Relaxed structures: Pm-3m NdZn(100) on Fm-3m MgO(100)

5 cells of NdZn(100) on 8 of MgO(100), with [02-1] along [001]; the film is strained by +2.5% and +2.5% in the plane and −4.0% along its normal. The learned potential PET-MAD placed the film on the substrate, for up to three pairs of terminations. DFT then relaxed up to 6 Å on each side of the interface, with the rest of the substrate held and the rest of the film rigid, and the same atoms of each slab alone.

The interface (72 Mg, 20 Nd, 72 O and 20 Zn atoms), relaxed in r2SCAN+rVV10:
184
Lattice="5.9181 5.9181 0 -5.9181 5.9181 0 0 0 44.8" pbc="T T F"
O 1.477 1.479 6.687
Mg -0.003 2.959 6.703
Mg 2.956 2.959 6.703
O -1.482 4.438 6.687
O 1.477 4.438 6.687
O 4.436 4.438 6.687
Mg -2.962 5.918 6.703
Mg -0.003 5.918 6.703
Mg 2.956 5.918 6.703
Mg 5.915 5.918 6.703
O -1.482 7.397 6.687
O 1.477 7.398 6.687
O 4.436 7.397 6.687
Mg -0.003 8.877 6.703
Mg 2.956 8.877 6.703
O 1.477 10.357 6.687
Mg 1.477 1.479 8.791
O -0.003 2.958 8.81
O 2.956 2.959 8.81
Mg -1.482 4.439 8.791
Mg 1.477 4.439 8.791
Mg 4.436 4.439 8.791
O -2.962 5.918 8.81
O -0.003 5.918 8.81
O 2.956 5.918 8.81
O 5.915 5.918 8.81
Mg -1.482 7.397 8.791
Mg 1.477 7.397 8.791
Mg 4.436 7.397 8.791
O -0.003 8.877 8.81
O 2.956 8.877 8.81
Mg 1.477 10.357 8.791
O 1.478 1.479 10.903
Mg -0.002 2.959 10.886
Mg 2.957 2.959 10.886
O -1.481 4.438 10.903
O 1.478 4.438 10.903
O 4.437 4.438 10.903
Mg -2.961 5.918 10.886
Mg -0.002 5.918 10.886
Mg 2.957 5.918 10.886
Mg 5.916 5.918 10.886
O -1.481 7.397 10.903
O 1.478 7.397 10.903
O 4.437 7.397 10.903
Mg -0.002 8.877 10.886
Mg 2.957 8.877 10.886
O 1.478 10.356 10.903
O 0 0 12.986
Mg -1.48 1.48 12.986
Mg 1.48 1.48 12.986
O -2.959 2.959 12.986
O 0 2.959 12.986
O 2.959 2.959 12.986
Mg -4.439 4.439 12.986
Mg -1.48 4.439 12.986
Mg 1.479 4.439 12.986
Mg 4.439 4.439 12.986
O -2.959 5.918 12.986
O 0 5.918 12.986
O 2.959 5.918 12.986
Mg -1.48 7.398 12.986
Mg 1.479 7.398 12.986
O 0 8.877 12.986
Mg 0 0 15.079
O -1.48 1.48 15.079
O 1.48 1.48 15.079
Mg -2.959 2.959 15.079
Mg 0 2.959 15.079
Mg 2.959 2.959 15.079
O -4.439 4.439 15.079
O -1.48 4.439 15.079
O 1.479 4.439 15.079
O 4.439 4.439 15.079
Mg -2.959 5.918 15.079
Mg 0 5.918 15.079
Mg 2.959 5.918 15.079
O -1.48 7.398 15.079
O 1.479 7.398 15.079
Mg 0 8.877 15.079
O 0 0 17.171
Mg -1.48 1.48 17.171
Mg 1.48 1.48 17.171
O -2.959 2.959 17.171
O 0 2.959 17.171
O 2.959 2.959 17.171
Mg -4.439 4.439 17.171
Mg -1.48 4.439 17.171
Mg 1.479 4.439 17.171
Mg 4.439 4.439 17.171
O -2.959 5.918 17.171
O 0 5.918 17.171
O 2.959 5.918 17.171
Mg -1.48 7.398 17.171
Mg 1.479 7.398 17.171
O 0 8.877 17.171
O -1.48 1.479 19.269
Mg -2.962 2.961 19.27
Mg 0.001 2.96 19.269
O -1.479 4.441 19.268
O 1.48 4.439 19.269
O 4.437 4.437 19.27
Mg -2.96 5.917 19.273
Mg 0 5.92 19.27
Mg 2.957 5.918 19.271
O -4.437 7.397 19.268
O -1.48 7.398 19.274
O 1.478 7.399 19.268
Mg -2.959 8.876 19.271
Mg 0 8.877 19.274
O 1.478 10.357 19.27
Mg 0.001 11.833 19.271
Mg 1.478 1.477 21.36
O 0.009 2.964 21.363
Mg -1.479 4.436 21.359
Mg 1.482 4.44 21.371
Mg 4.436 4.437 21.365
O -2.958 5.919 21.378
O 0.001 5.924 21.374
O 2.949 5.917 21.369
Mg -1.477 7.402 21.381
Mg 1.481 7.404 21.367
Mg 4.44 7.395 21.363
O -2.961 8.871 21.38
O -0.001 8.874 21.386
O 2.95 8.884 21.363
Mg 1.471 10.355 21.384
O 0.006 11.829 21.367
O -1.473 1.486 23.411
O -1.481 4.435 23.447
O 4.418 4.432 23.439
O -4.431 7.396 23.445
Mg -2.925 2.981 23.465
Mg -0.049 2.96 23.481
O -4.443 4.443 23.529
O 1.461 4.446 23.488
Mg -2.932 5.878 23.481
Mg -0.033 5.912 23.46
Mg 3.008 5.932 23.505
Mg 5.88 5.899 23.493
O -1.469 7.38 23.528
O 1.493 7.413 23.471
Mg -2.93 8.877 23.493
Mg -0.024 8.906 23.538
Zn -4.38 7.336 25.473
Zn 1.576 7.484 25.554
Zn 1.38 4.569 25.651
Zn 4.093 4.32 26.056
Zn -0.791 0.861 26.354
Nd -1.194 7.258 26.874
Nd 1.072 10.439 26.909
Nd -1.504 3.658 27.428
Nd 2.607 6.211 27.832
Nd 1.797 2.643 27.899
Zn -1.448 9.793 28.927
Zn -0.603 1.084 29.072
Zn -3.037 5.946 29.235
Zn 1.643 8.656 29.34
Zn 0.336 5.014 29.405
Nd 1.681 2.579 31.04
Nd -1.87 3.763 31.04
Nd 2.865 6.13 31.04
Nd -0.686 7.314 31.04
Nd 0.498 10.864 31.04
Zn -0.686 1.395 32.794
Zn 0.498 4.946 32.794
Zn -3.053 6.13 32.794
Zn 1.681 8.497 32.794
Zn -1.87 9.681 32.794
Nd 1.677 2.573 34.62
Nd -1.874 3.757 34.62
Nd 2.861 6.124 34.62
Nd -0.69 7.308 34.62
Nd 0.494 10.858 34.62
Zn -0.684 1.387 36.528
Zn 0.499 4.937 36.528
Zn -3.052 6.121 36.528
Zn 1.683 8.488 36.528
Zn -1.868 9.672 36.528
Nd 1.682 2.564 38.173
Nd -1.869 3.748 38.173
Nd 2.866 6.115 38.173
Nd -0.685 7.299 38.173
Nd 0.498 10.85 38.173

The strained slab of Pm-3m NdZn(100) alone (20 Nd and 20 Zn atoms), relaxed in r2SCAN+rVV10:
40
Lattice="5.9181 5.9181 0 -5.9181 5.9181 0 0 0 25.92" pbc="T T F"
Zn -3.06 6.107 6.803
Zn -0.974 1.194 6.948
Zn 3.872 4.037 6.945
Zn 0.784 5.11 6.942
Zn 1.859 8.194 6.947
Nd 1.621 2.496 8.479
Nd -1.81 3.81 8.479
Nd -0.757 7.355 8.478
Nd 0.562 10.786 8.483
Nd 2.86 6.112 8.762
Zn -3.055 6.111 10.348
Zn -0.636 1.398 10.392
Zn 0.442 4.906 10.393
Zn 1.656 8.531 10.394
Zn -1.85 9.61 10.393
Nd 1.678 2.56 12.147
Nd -1.873 3.744 12.147
Nd 2.861 6.111 12.147
Nd -0.69 7.295 12.147
Nd 0.494 10.846 12.147
Zn -0.69 1.377 13.9
Zn 0.494 4.928 13.9
Zn -3.057 6.111 13.9
Zn 1.678 8.479 13.9
Zn -1.873 9.662 13.9
Nd 1.674 2.555 15.727
Nd -1.877 3.738 15.727
Nd 2.857 6.105 15.727
Nd -0.694 7.289 15.727
Nd 0.49 10.84 15.727
Zn -0.688 1.368 17.635
Zn 0.496 4.919 17.635
Zn -3.055 6.102 17.635
Zn 1.679 8.47 17.635
Zn -1.872 9.653 17.635
Nd 1.679 2.546 19.28
Nd -1.872 3.729 19.28
Nd 2.862 6.097 19.28
Nd -0.689 7.28 19.28
Nd 0.495 10.831 19.28

The interface (72 Mg, 20 Nd, 72 O and 20 Zn atoms), relaxed in r2SCAN+rVV10:
184
Lattice="5.9181 5.9181 0 -5.9181 5.9181 0 0 0 46.08" pbc="T T F"
O 1.477 1.479 6.919
Mg -0.003 2.959 6.935
Mg 2.956 2.959 6.935
O -1.482 4.438 6.919
O 1.477 4.438 6.919
O 4.436 4.438 6.919
Mg -2.962 5.918 6.935
Mg -0.003 5.918 6.935
Mg 2.956 5.918 6.935
Mg 5.915 5.918 6.935
O -1.482 7.397 6.919
O 1.477 7.398 6.919
O 4.436 7.397 6.919
Mg -0.003 8.877 6.935
Mg 2.956 8.877 6.935
O 1.477 10.357 6.919
Mg 1.477 1.479 9.023
O -0.003 2.958 9.042
O 2.956 2.959 9.042
Mg -1.482 4.439 9.023
Mg 1.477 4.439 9.023
Mg 4.436 4.439 9.023
O -2.962 5.918 9.042
O -0.003 5.918 9.042
O 2.956 5.918 9.042
O 5.915 5.918 9.042
Mg -1.482 7.397 9.023
Mg 1.477 7.397 9.023
Mg 4.436 7.397 9.023
O -0.003 8.877 9.042
O 2.956 8.877 9.042
Mg 1.477 10.357 9.023
O 1.478 1.479 11.135
Mg -0.002 2.959 11.118
Mg 2.957 2.959 11.118
O -1.481 4.438 11.135
O 1.478 4.438 11.135
O 4.437 4.438 11.135
Mg -2.961 5.918 11.118
Mg -0.002 5.918 11.118
Mg 2.957 5.918 11.118
Mg 5.916 5.918 11.118
O -1.481 7.397 11.135
O 1.478 7.397 11.135
O 4.437 7.397 11.135
Mg -0.002 8.877 11.118
Mg 2.957 8.877 11.118
O 1.478 10.356 11.135
O 0 0 13.218
Mg -1.48 1.48 13.218
Mg 1.48 1.48 13.218
O -2.959 2.959 13.218
O 0 2.959 13.218
O 2.959 2.959 13.218
Mg -4.439 4.439 13.218
Mg -1.48 4.439 13.218
Mg 1.479 4.439 13.218
Mg 4.439 4.439 13.218
O -2.959 5.918 13.218
O 0 5.918 13.218
O 2.959 5.918 13.218
Mg -1.48 7.398 13.218
Mg 1.479 7.398 13.218
O 0 8.877 13.218
Mg 0 0 15.31
O -1.48 1.48 15.31
O 1.48 1.48 15.31
Mg -2.959 2.959 15.31
Mg 0 2.959 15.31
Mg 2.959 2.959 15.31
O -4.439 4.439 15.31
O -1.48 4.439 15.31
O 1.479 4.439 15.31
O 4.439 4.439 15.31
Mg -2.959 5.918 15.31
Mg 0 5.918 15.31
Mg 2.959 5.918 15.31
O -1.48 7.398 15.31
O 1.479 7.398 15.31
Mg 0 8.877 15.31
O 0 0 17.403
Mg -1.48 1.48 17.403
Mg 1.48 1.48 17.403
O -2.959 2.959 17.403
O 0 2.959 17.403
O 2.959 2.959 17.403
Mg -4.439 4.439 17.403
Mg -1.48 4.439 17.403
Mg 1.479 4.439 17.403
Mg 4.439 4.439 17.403
O -2.959 5.918 17.403
O 0 5.918 17.403
O 2.959 5.918 17.403
Mg -1.48 7.398 17.403
Mg 1.479 7.398 17.403
O 0 8.877 17.403
Mg -0.01 2.953 19.498
O -4.43 4.434 19.517
O -1.482 4.432 19.513
O 1.471 4.443 19.496
O 4.444 4.445 19.5
Mg -2.951 5.907 19.505
Mg -0.004 5.923 19.503
Mg 2.954 5.927 19.503
O -4.437 7.389 19.495
O -1.472 7.398 19.502
O 1.479 7.404 19.517
O 4.432 7.395 19.511
Mg -2.955 8.879 19.483
Mg 0.01 8.882 19.508
Mg 2.958 8.875 19.514
Mg 0.003 11.832 19.501
O 2.964 2.966 21.525
O -0.023 2.937 21.586
Mg -4.415 4.427 21.649
Mg -1.483 4.417 21.634
Mg 1.459 4.447 21.564
Mg 4.45 4.452 21.588
O -5.908 5.911 21.606
O -2.935 5.894 21.618
O -0.011 5.929 21.616
O 2.941 5.938 21.609
Mg -4.427 7.377 21.564
Mg -1.464 7.409 21.594
Mg 1.474 7.418 21.646
Mg 4.42 7.387 21.628
O 0.022 8.891 21.635
O 2.959 8.868 21.682
Mg 2.932 2.991 23.523
Mg 0.062 2.893 23.646
O 1.452 4.406 23.608
O -4.394 7.403 23.61
O 4.404 4.457 23.661
Mg -5.883 5.927 23.689
Mg -0.017 5.913 23.704
Mg 2.898 5.851 23.706
Mg -2.906 5.972 23.727
O -1.504 7.462 23.69
O -1.414 4.393 23.829
O 4.444 7.33 23.822
Mg -0.057 8.94 23.795
O -4.398 4.483 23.862
O 1.43 7.392 23.872
Mg 2.985 8.847 23.904
Nd -0.635 4.115 26.519
Nd 4.388 6.454 26.549
Nd -4.168 4.92 26.581
Nd 0.996 7.343 26.574
Nd -2.637 8.422 26.583
Zn 0.8 1.627 28.117
Zn 2.008 4.902 28.096
Zn -0.487 9.759 28.218
Zn -1.617 6.246 28.345
Zn 3.169 8.66 28.324
Nd -0.377 3.864 30.017
Nd -3.971 5.074 30.016
Nd 4.315 6.226 29.993
Nd 0.785 7.402 30.003
Nd -2.768 8.598 30.038
Zn 0.78 1.498 31.784
Zn 1.964 5.049 31.784
Zn -1.587 6.232 31.784
Zn 3.148 8.6 31.784
Zn -0.403 9.783 31.784
Nd -0.403 3.865 33.537
Nd -3.954 5.049 33.537
Nd 4.331 6.233 33.537
Nd 0.78 7.416 33.537
Nd -2.77 8.6 33.537
Zn 0.785 1.497 35.41
Zn 1.969 5.048 35.41
Zn -1.582 6.232 35.41
Zn 3.152 8.599 35.41
Zn -0.399 9.783 35.41
Nd -0.4 3.857 37.265
Nd -3.951 5.041 37.265
Nd 4.334 6.225 37.265
Nd 0.783 7.408 37.265
Nd -2.768 8.592 37.265
Zn 0.785 1.49 38.929
Zn 1.969 5.041 38.929
Zn -1.582 6.225 38.929
Zn 3.153 8.592 38.929
Zn -0.398 9.776 38.929

The strained slab of Pm-3m NdZn(100) alone (20 Nd and 20 Zn atoms), relaxed in r2SCAN+rVV10:
40
Lattice="5.9181 5.9181 0 -5.9181 5.9181 0 0 0 25.6" pbc="T T F"
Nd -0.51 4.036 6.727
Nd -4.061 5.219 6.727
Nd 4.224 6.403 6.727
Nd 0.674 7.587 6.727
Nd -2.877 8.77 6.727
Zn 0.674 1.669 8.291
Zn 1.858 5.22 8.291
Zn -1.693 6.404 8.291
Zn 3.041 8.771 8.291
Zn -0.51 9.955 8.291
Nd -0.511 4.037 10.121
Nd -4.062 5.22 10.121
Nd 4.223 6.404 10.121
Nd 0.672 7.588 10.121
Nd -2.879 8.771 10.121
Zn 0.673 1.672 11.918
Zn 1.857 5.223 11.918
Zn -1.694 6.407 11.918
Zn 3.04 8.774 11.918
Zn -0.511 9.957 11.918
Nd -0.511 4.039 13.672
Nd -4.061 5.223 13.672
Nd 4.224 6.407 13.672
Nd 0.673 7.59 13.672
Nd -2.878 8.774 13.672
Zn 0.678 1.671 15.545
Zn 1.861 5.222 15.545
Zn -1.69 6.406 15.545
Zn 3.045 8.773 15.545
Zn -0.506 9.957 15.545
Nd -0.508 4.031 17.4
Nd -4.059 5.215 17.4
Nd 4.227 6.399 17.4
Nd 0.676 7.582 17.4
Nd -2.875 8.766 17.4
Zn 0.678 1.664 19.064
Zn 1.862 5.215 19.064
Zn -1.689 6.399 19.064
Zn 3.045 8.766 19.064
Zn -0.506 9.95 19.064
